Relaxed structures from a DFT study of these cases:
- the step along [010] on the (100) surface of Mo (Im-3m); unreconstructed, one layer high, from the vicinal (301) surface with terraces 4.7 Å wide
- the (301) surface of Mo (Im-3m); unreconstructed, vicinal to (100)

They can include metastable forms, forms that only their symmetry keeps from distorting, and reference structures, such as a clean host or a free molecule. Many lattices were held, and may come from another functional.

A slab (17 Mo atoms), relaxed in PBEsol:
17
Lattice="3.128 0 0 1.564 4.9458 0 0 0 27.8" pbc="T T F"
Mo 1.564 0.906 6.195
Mo 1.564 4.006 6.972
Mo 3.128 1.993 7.935
Mo 3.128 4.94 8.965
Mo 1.564 2.955 9.931
Mo 3.128 0.99 10.934
Mo 3.128 3.965 11.916
Mo 1.564 1.979 12.913
Mo 0 0 13.9
Mo 3.128 2.966 14.887
Mo 1.564 0.98 15.884
Mo 1.564 3.956 16.866
Mo 3.128 1.991 17.869
Mo 1.564 0.005 18.835
Mo 1.564 2.953 19.865
Mo 3.128 0.94 20.828
Mo 3.128 4.04 21.605

A slab (5 Mo atoms), relaxed in PBEsol:
5
Lattice="3.128 0 0 0 3.128 0 0 0 18.3" pbc="T T F"
Mo 0 0 6.17
Mo 1.564 1.564 7.558
Mo 0 0 9.15
Mo 1.564 1.564 10.742
Mo 0 0 12.13

A slab (6 Mo atoms), relaxed in PBEsol:
6
Lattice="3.128 0 0 0 3.128 0 0 0 19.8" pbc="T T F"
Mo 0 0 6.149
Mo 1.564 1.564 7.513
Mo 0 0 9.147
Mo 1.564 1.564 10.653
Mo 0 0 12.287
Mo 1.564 1.564 13.651

A slab (7 Mo atoms), relaxed in PBEsol:
7
Lattice="3.128 0 0 0 3.128 0 0 0 21.4" pbc="T T F"
Mo 0 0 6.16
Mo 1.564 1.564 7.546
Mo 0 0 9.137
Mo 1.564 1.564 10.7
Mo 0 0 12.263
Mo 1.564 1.564 13.854
Mo 0 0 15.24

A slab (8 Mo atoms), relaxed in PBEsol:
8
Lattice="3.128 0 0 0 3.128 0 0 0 22.9" pbc="T T F"
Mo 0 0 6.138
Mo 1.564 1.564 7.499
Mo 0 0 9.136
Mo 1.564 1.564 10.643
Mo 0 0 12.257
Mo 1.564 1.564 13.764
Mo 0 0 15.401
Mo 1.564 1.564 16.762

A slab (9 Mo atoms), relaxed in PBEsol:
9
Lattice="3.128 0 0 0 3.128 0 0 0 24.5" pbc="T T F"
Mo 0 0 6.152
Mo 1.564 1.564 7.523
Mo 0 0 9.128
Mo 1.564 1.564 10.689
Mo 0 0 12.25
Mo 1.564 1.564 13.811
Mo 0 0 15.372
Mo 1.564 1.564 16.977
Mo 0 0 18.348

A slab (10 Mo atoms), relaxed in PBEsol:
10
Lattice="3.128 0 0 0 3.128 0 0 0 26.1" pbc="T T F"
Mo 0 0 6.172
Mo 1.564 1.564 7.535
Mo 0 0 9.159
Mo 1.564 1.564 10.688
Mo 0 0 12.287
Mo 1.564 1.564 13.813
Mo 0 0 15.412
Mo 1.564 1.564 16.941
Mo 0 0 18.565
Mo 1.564 1.564 19.928

A slab (11 Mo atoms), relaxed in PBEsol:
11
Lattice="3.128 0 0 0 3.128 0 0 0 27.6" pbc="T T F"
Mo 0 0 6.139
Mo 1.564 1.564 7.51
Mo 0 0 9.118
Mo 1.564 1.564 10.664
Mo 0 0 12.241
Mo 1.564 1.564 13.8
Mo 0 0 15.359
Mo 1.564 1.564 16.936
Mo 0 0 18.482
Mo 1.564 1.564 20.09
Mo 0 0 21.461

A slab (12 Mo atoms), relaxed in PBEsol:
12
Lattice="3.128 0 0 0 3.128 0 0 0 29.2" pbc="T T F"
Mo 0 0 6.158
Mo 1.564 1.564 7.523
Mo 0 0 9.144
Mo 1.564 1.564 10.673
Mo 0 0 12.265
Mo 1.564 1.564 13.802
Mo 0 0 15.398
Mo 1.564 1.564 16.935
Mo 0 0 18.527
Mo 1.564 1.564 20.056
Mo 0 0 21.677
Mo 1.564 1.564 23.042

A slab (13 Mo atoms), relaxed in PBEsol:
13
Lattice="3.128 0 0 0 3.128 0 0 0 30.8" pbc="T T F"
Mo 0 0 6.175
Mo 1.564 1.564 7.543
Mo 0 0 9.159
Mo 1.564 1.564 10.7
Mo 0 0 12.277
Mo 1.564 1.564 13.827
Mo 0 0 15.4
Mo 1.564 1.564 16.973
Mo 0 0 18.523
Mo 1.564 1.564 20.1
Mo 0 0 21.641
Mo 1.564 1.564 23.257
Mo 0 0 24.625

A slab (14 Mo atoms), relaxed in PBEsol:
14
Lattice="3.128 0 0 0 3.128 0 0 0 32.3" pbc="T T F"
Mo 0 0 6.14
Mo 1.564 1.564 7.51
Mo 0 0 9.126
Mo 1.564 1.564 10.664
Mo 0 0 12.251
Mo 1.564 1.564 13.787
Mo 0 0 15.376
Mo 1.564 1.564 16.924
Mo 0 0 18.513
Mo 1.564 1.564 20.049
Mo 0 0 21.636
Mo 1.564 1.564 23.174
Mo 0 0 24.79
Mo 1.564 1.564 26.16

A slab (15 Mo atoms), relaxed in PBEsol:
15
Lattice="3.128 0 0 0 3.128 0 0 0 33.9" pbc="T T F"
Mo 0 0 6.16
Mo 1.564 1.564 7.529
Mo 0 0 9.144
Mo 1.564 1.564 10.683
Mo 0 0 12.266
Mo 1.564 1.564 13.813
Mo 0 0 15.386
Mo 1.564 1.564 16.95
Mo 0 0 18.514
Mo 1.564 1.564 20.087
Mo 0 0 21.634
Mo 1.564 1.564 23.217
Mo 0 0 24.756
Mo 1.564 1.564 26.371
Mo 0 0 27.74

A slab (16 Mo atoms), relaxed in PBEsol:
16
Lattice="3.128 0 0 0 3.128 0 0 0 35.5" pbc="T T F"
Mo 0 0 6.178
Mo 1.564 1.564 7.545
Mo 0 0 9.163
Mo 1.564 1.564 10.698
Mo 0 0 12.286
Mo 1.564 1.564 13.827
Mo 0 0 15.411
Mo 1.564 1.564 16.96
Mo 0 0 18.54
Mo 1.564 1.564 20.089
Mo 0 0 21.673
Mo 1.564 1.564 23.214
Mo 0 0 24.802
Mo 1.564 1.564 26.337
Mo 0 0 27.955
Mo 1.564 1.564 29.322

A slab (17 Mo atoms), relaxed in PBEsol:
17
Lattice="3.128 0 0 0 3.128 0 0 0 37" pbc="T T F"
Mo 0 0 6.147
Mo 1.564 1.564 7.514
Mo 0 0 9.131
Mo 1.564 1.564 10.669
Mo 0 0 12.253
Mo 1.564 1.564 13.797
Mo 0 0 15.377
Mo 1.564 1.564 16.936
Mo 0 0 18.5
Mo 1.564 1.564 20.064
Mo 0 0 21.623
Mo 1.564 1.564 23.203
Mo 0 0 24.747
Mo 1.564 1.564 26.331
Mo 0 0 27.869
Mo 1.564 1.564 29.486
Mo 0 0 30.853
